Relaxed surfaces of Au2PdNb4Pt8 (Cm)

Miller indices refer to the conventional cell with roughly a = 4.9 Å, b = 8.5 Å, c = 23.1 Å, beta = 94.5°. A slab's termination, or an adsorbate's site, needn't be the most stable one. Unless it was free, the lattice is the bulk crystal's, which may come from another functional.

A (001) slab (4 Au, 8 Nb, 2 Pd and 16 Pt atoms), relaxed in r2SCAN with the first 18 atoms held:
30
Lattice="4.8748 0 0 2.4374 4.2642 0 0 0 35.4723" pbc="T T F"
Nb 0.641 0 11.99
Pt 3.08 1.392 11.955
Pt 5.518 2.873 11.955
Nb 3.898 0 14.253
Pt 1.461 1.403 14.256
Pt 3.898 2.862 14.256
Nb 2.286 0 16.54
Pt 4.722 1.402 16.549
Pt 2.284 2.862 16.549
Nb 0.66 0 18.838
Pt 3.099 1.401 18.831
Pt 5.537 2.863 18.831
Nb 3.921 0 21.129
Pt 1.491 1.403 21.122
Pt 3.928 2.862 21.122
Nb 2.316 0 23.395
Pt 4.748 1.392 23.426
Pt 2.311 2.872 23.426
Au 4.018 0 7.319
Pd 1.595 1.397 7.44
Pd 4.033 2.868 7.44
Nb 2.408 0 9.594
Pt 4.794 1.412 9.738
Pt 2.357 2.852 9.738
Pt 2.989 1.406 25.65
Pt 5.427 2.858 25.65
Nb 0.498 0 25.737
Au 3.802 0 28.1
Au 1.336 1.407 28.115
Au 3.774 2.857 28.115
